Relaxed structures from a DFT study of the aqueous cleavage of the Si-N bond of Si(OH)2F-NHSiH3 (a cluster model of silicon nitride) by HF2⁻; 3 further explicit waters

They can include metastable forms and fragments. Learned potentials proposed many of the starting structures.

The reactants' complex (3 F, 13 H, 1 N, 5 O and 2 Si atoms, charge -1, singlet), relaxed in B3LYP-D4 in a continuum of water:
24
pbc="F F F"
O -0.148 1.578 -1.418
Si 0.871 1.681 -0.163
O 0.212 1.883 1.3
F 1.653 3.074 -0.426
N 1.984 0.372 -0.165
Si 2.972 -0.192 -1.493
F -1.582 0.337 2.31
F -0.917 -1.871 2.52
O 0.163 -2.037 -0.008
O -1.667 -0.579 -1.5
O -3.444 0.322 0.403
H -0.733 0.763 -1.498
H -0.471 1.257 1.674
H -1.222 -0.872 2.446
H 2.157 -0.126 -2.726
H 3.38 -1.591 -1.22
H 4.198 0.626 -1.682
H -2.372 -0.324 -0.856
H -0.201 -2.072 0.902
H 0.794 -1.289 0.013
H 2.412 0.213 0.752
H -1.085 -1.199 -0.998
H -2.81 0.336 1.161
H -4.146 -0.289 0.672

The products' complex (3 F, 13 H, 1 N, 5 O and 2 Si atoms, charge -1, singlet), relaxed in B3LYP-D4 in a continuum of water:
24
pbc="F F F"
O 1.36 -0.351 -0.229
Si 0.712 -0.606 -1.735
O -0.046 0.62 -2.6
F 0.797 -2.115 -2.385
N -0.146 -0.878 2.029
Si -0.786 -2.5 1.973
F -0.824 -1.028 -1.081
F 2.211 -0.233 -2.464
O -2.375 0.815 0.351
O 1.715 2.272 0.538
O -0.693 2.75 -0.813
H 0.771 -0.562 0.553
H 1.709 1.33 0.241
H -0.847 -0.135 1.994
H -1.03 -3.074 3.324
H 0.179 -3.387 1.277
H -2.064 -2.464 1.228
H 0.511 -0.674 2.785
H -1.856 1.595 0.053
H -1.938 0.082 -0.122
H 0.554 1.077 -3.207
H 2.488 2.668 0.108
H 0.145 2.711 -0.297
H -0.547 2.088 -1.521

An intermediate (3 F, 13 H, 1 N, 5 O and 2 Si atoms, charge -1, singlet), relaxed in B3LYP-D4 in a continuum of water:
24
pbc="F F F"
O 1.494 -0.476 -1.196
Si 0.395 -1.37 -0.274
O -1.236 -1.195 -0.703
F 0.213 0.015 0.757
N 0.887 -2.303 1.096
Si 1.05 -1.774 2.729
F 0.558 -2.73 -1.327
F -2.668 2.684 -0.032
O 0.664 2.051 -1.96
O 0.054 2.755 0.744
O -1.916 1.204 -1.755
H 1.852 -0.974 -1.945
H -1.539 -1.88 -1.316
H 1.111 -3.279 0.916
H -0.222 -1.293 3.33
H 1.504 -2.947 3.525
H 2.056 -0.695 2.909
H -2.367 2.024 -0.785
H 1.035 1.165 -1.731
H 0.58 2.491 -1.087
H 0.14 1.784 0.837
H -0.903 2.884 0.59
H -1.737 0.311 -1.355
H -1.007 1.548 -1.97

An intermediate (3 F, 13 H, 1 N, 5 O and 2 Si atoms, charge -1, singlet), relaxed in B3LYP-D4 in a continuum of water:
24
pbc="F F F"
O -2.109 0.663 1.551
Si -1.633 -0.896 1.344
O -0.22 -1.482 1.945
F -2.532 -1.87 0.361
N -0.72 -0.393 -0.433
Si -0.202 -1.739 -1.504
F -2.516 -1.43 2.668
F 1.424 1.464 -0.02
O -0.739 2.786 0.529
O 2.204 -0.824 0.886
O 1.783 1.756 -2.603
H -1.633 1.412 1.112
H 0.652 -1.256 1.537
H -1.411 0.171 -0.941
H 0.942 -1.276 -2.321
H 0.198 -2.891 -0.673
H -1.346 -2.08 -2.373
H 0.149 2.369 0.349
H -0.59 3.404 1.26
H 1.654 1.631 -1.627
H 2.856 -0.762 1.6
H 2.034 0.113 0.59
H 0.065 0.264 -0.261
H 1.69 0.867 -2.976
